Relaxed structures: F-43m SiC(110) on I-42d AgAlTe2(101)

6 cells of SiC(110) on 2 of AgAlTe2(101), with [1-10] along [010]; the film is strained by +4.2% and +3.0% in the plane and −1.0% along its normal. The learned potential PET-MAD placed the film on the substrate, for up to three pairs of terminations. DFT then relaxed up to 6 Å on each side of the interface, with the rest of the substrate held and the rest of the film rigid, and the same atoms of each slab alone.

The interface (16 Ag, 16 Al, 72 C, 72 Si and 32 Te atoms), relaxed in r2SCAN+rVV10:
208
Lattice="6.3378 0 0 0 13.5972 0 0 0 53.76" pbc="T T F"
Te 4.115 3.923 7.18
Te 0.946 10.721 7.18
Ag 6.101 2.425 7.998
Ag 2.933 9.223 7.998
Ag 5.958 5.281 8.65
Ag 2.79 12.079 8.65
Te 1.749 1.103 9.11
Te 4.918 7.901 9.11
Al 3.259 3.264 9.527
Al 0.09 10.063 9.527
Te 1.759 5.293 10.35
Te 4.928 12.092 10.35
Al 0.016 0.611 11.029
Al 3.185 7.41 11.029
Te 4.763 2.606 11.6
Te 1.594 9.405 11.6
Ag 0 4.735 12.431
Ag 3.169 11.534 12.431
Te 1.456 0.005 13.132
Te 4.625 6.804 13.132
Ag 3.169 2.074 13.833
Ag 0 8.873 13.833
Te 1.584 4.203 14.648
Te 4.753 11.002 14.648
Al 3.169 6.212 15.235
Al 0 13.011 15.235
Te 4.882 1.482 15.936
Te 1.713 8.281 15.936
Al 0 3.551 16.637
Al 3.169 10.35 16.637
Te 4.753 5.56 17.224
Te 1.584 12.359 17.224
Ag 3.169 0.89 18.039
Ag 0 7.689 18.039
Te 1.456 2.959 18.74
Te 4.625 9.758 18.74
Ag 3.169 5.028 19.441
Ag 0 11.827 19.441
Te 4.753 0.359 20.255
Te 1.584 7.157 20.255
Al 0 2.368 20.842
Al 3.169 9.166 20.842
Te 4.882 4.436 21.543
Te 1.713 11.235 21.543
Al 0 6.505 22.244
Al 3.169 13.304 22.244
Te 1.584 1.716 22.831
Te 4.753 8.514 22.831
Ag 3.296 3.755 23.718
Ag 0.537 10.248 23.956
Te 1.599 5.907 24.157
Te 4.557 12.467 24.332
Ag 6.191 0.975 24.832
Ag 2.693 8.41 24.93
Te 4.88 3.148 25.912
Al 6.276 5.357 26.122
Te 5.107 7.604 26.349
Al 2.941 12.418 26.415
Te 1.562 10.262 26.623
Te 1.548 0.888 27.32
Te 2.13 5.197 27.615
Al 3.252 2.865 27.972
Te 4.759 12.682 28.324
Al 5.211 8.142 28.819
C 3.546 2.367 29.889
Si 2.016 6.083 29.948
Si 1.908 1.368 30.001
Si 5.153 1.359 30.033
C 0.357 2.332 29.996
C 0.344 7.03 29.984
C 3.72 7.018 29.987
Si 5.326 10.3 30.004
Si 2.091 10.597 30.035
C 3.791 11.477 29.976
C 0.513 11.383 30.102
Si 5.201 6.027 30.313
C 2.05 0.124 31.422
Si 0.435 3.547 31.377
Si 3.566 3.578 31.378
C 2.011 4.743 31.37
C 2.092 9.228 31.404
Si 0.465 12.62 31.441
C 5.2 0.146 31.479
C 5.182 4.629 31.456
Si 3.669 8.137 31.513
Si 0.457 8.156 31.503
Si 3.653 12.645 31.475
C 5.227 9.223 31.588
C 3.609 2.448 32.944
Si 2.035 1.317 32.965
Si 5.214 1.328 32.978
C 0.465 2.453 32.979
Si 2.037 5.839 32.977
Si 5.205 5.856 33.031
C 0.47 6.97 33.007
C 3.618 6.961 33.017
Si 2.032 10.405 32.981
Si 5.215 10.395 33.033
C 0.446 11.518 33.02
C 3.619 11.501 32.999
C 2.037 0.18 34.505
C 5.203 0.186 34.514
Si 0.466 3.571 34.506
Si 3.617 3.573 34.495
C 2.041 4.7 34.504
C 5.213 4.691 34.516
Si 0.454 8.12 34.527
Si 3.622 8.118 34.528
C 2.038 9.238 34.503
C 5.205 9.237 34.543
Si 0.452 12.657 34.521
Si 3.619 12.655 34.514
Si 2.038 1.32 36.042
Si 5.207 1.32 36.042
C 0.454 2.44 36.042
C 3.623 2.44 36.042
Si 2.038 5.852 36.042
Si 5.207 5.852 36.042
C 0.454 6.973 36.042
C 3.623 6.973 36.042
Si 2.038 10.385 36.042
Si 5.207 10.385 36.042
C 0.454 11.505 36.042
C 3.623 11.505 36.042
C 2.039 0.174 37.565
C 5.207 0.174 37.565
Si 0.454 3.586 37.565
Si 3.623 3.586 37.565
C 2.039 4.707 37.565
C 5.207 4.707 37.565
Si 0.454 8.119 37.565
Si 3.623 8.119 37.565
C 2.039 9.239 37.565
C 5.207 9.239 37.565
Si 0.454 12.651 37.565
Si 3.623 12.651 37.565
Si 2.038 1.32 39.087
Si 5.207 1.32 39.087
C 0.454 2.44 39.088
C 3.623 2.44 39.088
Si 2.038 5.852 39.087
Si 5.207 5.852 39.087
C 0.454 6.973 39.088
C 3.623 6.973 39.088
Si 2.038 10.385 39.087
Si 5.207 10.385 39.087
C 0.454 11.505 39.088
C 3.623 11.505 39.088
C 2.039 0.174 40.611
C 5.207 0.174 40.611
Si 0.454 3.586 40.61
Si 3.623 3.586 40.61
C 2.039 4.707 40.611
C 5.207 4.707 40.611
Si 0.454 8.119 40.61
Si 3.623 8.119 40.61
C 2.039 9.239 40.611
C 5.207 9.239 40.611
Si 0.454 12.651 40.61
Si 3.623 12.651 40.61
Si 2.038 1.317 42.132
Si 5.207 1.317 42.132
C 0.453 2.436 42.133
C 3.622 2.436 42.133
Si 2.038 5.849 42.132
Si 5.207 5.849 42.132
C 0.453 6.969 42.133
C 3.622 6.969 42.133
Si 2.038 10.381 42.132
Si 5.207 10.381 42.132
C 0.453 11.501 42.133
C 3.622 11.501 42.133
Si 0.454 3.589 43.633
Si 3.623 3.589 43.633
Si 0.454 8.122 43.633
Si 3.623 8.122 43.633
Si 0.454 12.654 43.633
Si 3.623 12.654 43.633
C 2.039 0.18 43.655
C 5.208 0.18 43.655
C 2.039 4.712 43.655
C 5.208 4.712 43.655
C 2.039 9.245 43.655
C 5.208 9.245 43.655
Si 2.038 1.319 45.228
Si 5.207 1.319 45.228
C 0.454 2.399 45.21
C 3.622 2.399 45.21
Si 2.038 5.851 45.228
Si 5.207 5.851 45.228
C 0.454 6.932 45.21
C 3.622 6.932 45.21
Si 2.038 10.384 45.228
Si 5.207 10.384 45.228
C 0.454 11.464 45.21
C 3.622 11.464 45.21
Si 0.449 3.809 46.418
Si 3.618 3.809 46.418
Si 0.449 8.341 46.418
Si 3.618 8.341 46.418
Si 0.449 12.874 46.418
Si 3.618 12.874 46.418
C 2.037 0.083 46.614
C 5.205 0.083 46.614
C 2.037 4.615 46.614
C 5.205 4.615 46.614
C 2.037 9.148 46.614
C 5.205 9.148 46.614

The strained slab of F-43m SiC(110) alone (72 C and 72 Si atoms), relaxed in r2SCAN+rVV10:
144
Lattice="6.3378 0 0 0 13.5972 0 0 0 30.24" pbc="T T F"
C 0.455 2.351 6.808
C 3.624 2.351 6.809
C 0.456 6.884 6.813
C 3.624 6.884 6.813
C 0.455 11.417 6.81
C 3.624 11.417 6.809
Si 2.04 1.524 6.997
Si 5.209 1.523 6.997
Si 2.04 6.056 7.001
Si 5.209 6.057 7.001
Si 2.04 10.59 6.999
Si 5.209 10.59 6.998
C 2.04 0.129 8.226
C 5.208 0.129 8.226
Si 0.455 3.578 8.198
Si 3.624 3.578 8.199
C 2.04 4.659 8.229
C 5.208 4.661 8.229
Si 0.455 8.112 8.202
Si 3.624 8.112 8.202
C 2.04 9.194 8.228
C 5.209 9.194 8.228
Si 0.455 12.645 8.199
Si 3.624 12.644 8.199
Si 2.04 1.328 9.793
Si 5.21 1.328 9.793
C 0.456 2.453 9.784
C 3.625 2.452 9.785
Si 2.041 5.86 9.795
Si 5.209 5.861 9.795
C 0.457 6.983 9.785
C 3.624 6.984 9.786
Si 2.04 10.395 9.794
Si 5.209 10.394 9.795
C 0.455 11.518 9.782
C 3.625 11.518 9.784
C 2.04 0.172 11.305
C 5.209 0.172 11.305
Si 0.455 3.58 11.306
Si 3.625 3.581 11.306
C 2.04 4.702 11.307
C 5.209 4.704 11.306
Si 0.456 8.113 11.306
Si 3.624 8.114 11.307
C 2.04 9.237 11.305
C 5.209 9.236 11.306
Si 0.456 12.645 11.306
Si 3.625 12.646 11.306
Si 2.04 1.321 12.836
Si 5.209 1.321 12.836
C 0.456 2.441 12.836
C 3.625 2.441 12.836
Si 2.04 5.853 12.836
Si 5.209 5.853 12.836
C 0.456 6.973 12.836
C 3.625 6.973 12.836
Si 2.04 10.385 12.836
Si 5.209 10.385 12.836
C 0.456 11.506 12.836
C 3.625 11.506 12.836
C 2.04 0.175 14.359
C 5.209 0.175 14.359
Si 0.455 3.587 14.358
Si 3.624 3.587 14.358
C 2.04 4.707 14.359
C 5.209 4.707 14.359
Si 0.455 8.119 14.358
Si 3.624 8.119 14.358
C 2.04 9.24 14.359
C 5.209 9.24 14.359
Si 0.455 12.652 14.358
Si 3.624 12.652 14.358
Si 2.04 1.321 15.881
Si 5.209 1.321 15.881
C 0.456 2.441 15.881
C 3.625 2.441 15.881
Si 2.04 5.853 15.881
Si 5.209 5.853 15.881
C 0.456 6.973 15.881
C 3.625 6.973 15.881
Si 2.04 10.385 15.881
Si 5.209 10.385 15.881
C 0.456 11.506 15.881
C 3.625 11.506 15.881
C 2.04 0.175 17.404
C 5.209 0.175 17.404
Si 0.455 3.587 17.404
Si 3.624 3.587 17.404
C 2.04 4.707 17.404
C 5.209 4.707 17.404
Si 0.455 8.119 17.404
Si 3.624 8.119 17.404
C 2.04 9.24 17.404
C 5.209 9.24 17.404
Si 0.455 12.652 17.404
Si 3.624 12.652 17.404
Si 2.039 1.317 18.926
Si 5.208 1.317 18.926
C 0.455 2.437 18.927
C 3.624 2.437 18.927
Si 2.039 5.85 18.926
Si 5.208 5.85 18.926
C 0.455 6.969 18.927
C 3.624 6.969 18.927
Si 2.039 10.382 18.926
Si 5.208 10.382 18.926
C 0.455 11.502 18.927
C 3.624 11.502 18.927
C 2.04 0.18 20.449
C 5.209 0.18 20.449
Si 0.456 3.59 20.427
Si 3.625 3.59 20.427
C 2.04 4.713 20.449
C 5.209 4.713 20.449
Si 0.456 8.122 20.427
Si 3.625 8.122 20.427
C 2.04 9.245 20.449
C 5.209 9.245 20.449
Si 0.456 12.655 20.427
Si 3.625 12.655 20.427
Si 2.039 1.32 22.022
Si 5.208 1.32 22.022
C 0.455 2.4 22.004
C 3.624 2.4 22.004
Si 2.039 5.852 22.022
Si 5.208 5.852 22.022
C 0.455 6.932 22.004
C 3.624 6.932 22.004
Si 2.039 10.384 22.022
Si 5.208 10.384 22.022
C 0.455 11.465 22.004
C 3.624 11.465 22.004
Si 0.451 3.81 23.211
Si 3.62 3.81 23.211
Si 0.451 8.342 23.211
Si 3.62 8.342 23.211
Si 0.451 12.874 23.211
Si 3.62 12.874 23.211
C 2.038 0.083 23.408
C 5.207 0.083 23.408
C 2.038 4.616 23.408
C 5.207 4.616 23.408
C 2.038 9.148 23.408
C 5.207 9.148 23.408

The interface (16 Ag, 16 Al, 72 C, 72 Si and 32 Te atoms), relaxed in r2SCAN+rVV10:
208
Lattice="6.3378 0 0 0 13.5972 0 0 0 53.76" pbc="T T F"
Te 1.656 1.178 7.17
Te 4.825 7.977 7.17
Te 1.634 5.383 8.128
Te 4.803 12.182 8.128
Al 2.753 3.091 8.422
Al 5.922 9.889 8.422
Al 0.004 0.51 9.046
Al 3.173 7.308 9.046
Te 4.884 2.64 9.776
Te 1.715 9.439 9.776
Ag 0.147 4.862 10.425
Ag 3.316 11.66 10.425
Te 4.602 6.777 11.196
Te 1.433 13.576 11.196
Ag 3.149 2.061 11.875
Ag 6.318 8.859 11.875
Te 1.584 4.203 12.718
Te 4.753 11.002 12.718
Al 3.169 6.212 13.305
Al 0 13.011 13.305
Te 4.882 1.482 14.006
Te 1.713 8.281 14.006
Al 0 3.551 14.707
Al 3.169 10.35 14.707
Te 4.753 5.56 15.294
Te 1.584 12.359 15.294
Ag 3.169 0.89 16.109
Ag 0 7.689 16.109
Te 1.456 2.959 16.81
Te 4.625 9.758 16.81
Ag 3.169 5.028 17.511
Ag 0 11.827 17.511
Te 4.753 0.359 18.325
Te 1.584 7.157 18.325
Al 0 2.368 18.912
Al 3.169 9.166 18.912
Te 4.882 4.436 19.613
Te 1.713 11.235 19.613
Al 0 6.505 20.314
Al 3.169 13.304 20.314
Te 1.584 1.716 20.901
Te 4.753 8.514 20.901
Ag 3.169 3.845 21.716
Ag 0 10.643 21.716
Te 1.456 5.913 22.417
Te 4.625 12.712 22.417
Ag 0 1.184 23.118
Ag 3.169 7.982 23.118
Te 1.622 10.113 23.831
Te 4.787 3.35 23.891
Al 3.143 12.147 24.494
Al 6.325 5.386 24.555
Te 1.609 0.529 25.397
Te 4.868 7.44 25.411
Al 3.112 2.682 25.824
Al 0.039 9.564 25.841
Te 1.9 5.009 26.341
Te 4.874 11.577 26.33
Te 4.928 1.771 27.466
Te 1.815 9.8 27.691
Ag 3.598 7.571 27.897
Ag 0.341 13.144 27.969
Ag 3.136 13.302 28.139
Ag 0.45 4.279 28.395
Si 1.506 11.015 29.941
C 6.286 12.05 29.924
Si 4.644 2.099 29.994
C 3.06 3.009 30.036
C 3.084 7.365 30.047
C 6.261 7.415 30.049
C 3.083 12.043 29.967
C 6.277 3.02 30.081
Si 1.46 6.485 30.149
Si 4.685 11.195 30.125
Si 1.528 2.123 30.2
Si 4.696 6.532 30.176
C 1.508 0.726 31.439
C 4.683 0.754 31.387
Si 3.079 8.695 31.389
Si 6.274 8.692 31.389
C 1.508 9.8 31.41
C 4.678 9.797 31.372
Si 3.1 13.243 31.413
Si 6.261 13.242 31.394
Si 3.075 4.147 31.464
Si 6.266 4.155 31.525
C 1.499 5.236 31.522
C 4.675 5.216 31.487
Si 1.51 1.897 33.012
Si 4.674 1.892 32.973
C 3.092 3.012 33.014
C 6.259 3.004 33.032
Si 4.674 6.448 33
Si 1.501 6.453 33.006
C 3.089 7.571 32.97
C 6.255 7.576 32.985
Si 1.508 10.964 32.952
Si 4.674 10.977 32.972
C 3.092 12.094 32.967
C 6.258 12.09 32.955
C 1.506 0.737 34.51
C 4.676 0.743 34.495
Si 3.09 4.16 34.513
Si 6.258 4.162 34.522
C 1.505 5.286 34.515
C 4.673 5.283 34.511
Si 3.087 8.702 34.498
Si 6.258 8.703 34.502
C 1.505 9.826 34.493
C 4.672 9.822 34.493
Si 3.094 13.221 34.502
Si 6.257 13.218 34.496
Si 1.506 1.899 36.032
Si 4.675 1.899 36.032
C 3.091 3.019 36.032
C 6.26 3.019 36.032
Si 1.506 6.431 36.032
Si 4.675 6.431 36.032
C 3.091 7.552 36.032
C 6.26 7.552 36.032
Si 1.506 10.964 36.032
Si 4.675 10.964 36.032
C 3.091 12.084 36.032
C 6.26 12.084 36.032
C 1.506 0.753 37.555
C 4.675 0.753 37.555
Si 3.09 4.165 37.554
Si 6.259 4.165 37.554
C 1.506 5.286 37.555
C 4.675 5.286 37.555
Si 3.09 8.698 37.554
Si 6.259 8.698 37.554
C 1.506 9.818 37.555
C 4.675 9.818 37.555
Si 3.09 13.23 37.554
Si 6.259 13.23 37.554
Si 1.506 1.899 39.077
Si 4.675 1.899 39.077
C 3.091 3.019 39.077
C 6.26 3.019 39.077
Si 1.506 6.431 39.077
Si 4.675 6.431 39.077
C 3.091 7.552 39.077
C 6.26 7.552 39.077
Si 1.506 10.964 39.077
Si 4.675 10.964 39.077
C 3.091 12.084 39.077
C 6.26 12.084 39.077
C 1.506 0.753 40.6
C 4.675 0.753 40.6
Si 3.09 4.165 40.6
Si 6.259 4.165 40.6
C 1.506 5.286 40.6
C 4.675 5.286 40.6
Si 3.09 8.698 40.6
Si 6.259 8.698 40.6
C 1.506 9.818 40.6
C 4.675 9.818 40.6
Si 3.09 13.23 40.6
Si 6.259 13.23 40.6
Si 1.505 1.896 42.122
Si 4.674 1.896 42.122
C 3.09 3.015 42.123
C 6.259 3.015 42.123
Si 1.505 6.428 42.122
Si 4.674 6.428 42.122
C 3.09 7.548 42.123
C 6.259 7.548 42.123
Si 1.505 10.961 42.122
Si 4.674 10.961 42.122
C 3.09 12.08 42.123
C 6.259 12.08 42.123
C 1.506 0.759 43.645
C 4.675 0.759 43.645
Si 3.091 4.168 43.623
Si 6.26 4.168 43.623
C 1.506 5.291 43.645
C 4.675 5.291 43.645
Si 3.091 8.701 43.623
Si 6.26 8.701 43.623
C 1.506 9.824 43.645
C 4.675 9.824 43.645
Si 3.091 13.233 43.623
Si 6.26 13.233 43.623
Si 1.505 1.898 45.218
Si 4.674 1.898 45.218
C 3.09 2.978 45.2
C 6.259 2.978 45.2
Si 1.505 6.43 45.218
Si 4.674 6.43 45.218
C 3.09 7.511 45.2
C 6.259 7.511 45.2
Si 1.505 10.963 45.218
Si 4.674 10.963 45.218
C 3.09 12.043 45.2
C 6.259 12.043 45.2
Si 3.086 4.388 46.407
Si 6.255 4.388 46.407
Si 3.086 8.921 46.407
Si 6.255 8.921 46.407
Si 3.086 13.453 46.407
Si 6.255 13.453 46.407
C 1.504 0.662 46.604
C 4.673 0.662 46.604
C 1.504 5.194 46.604
C 4.673 5.194 46.604
C 1.504 9.727 46.604
C 4.673 9.727 46.604
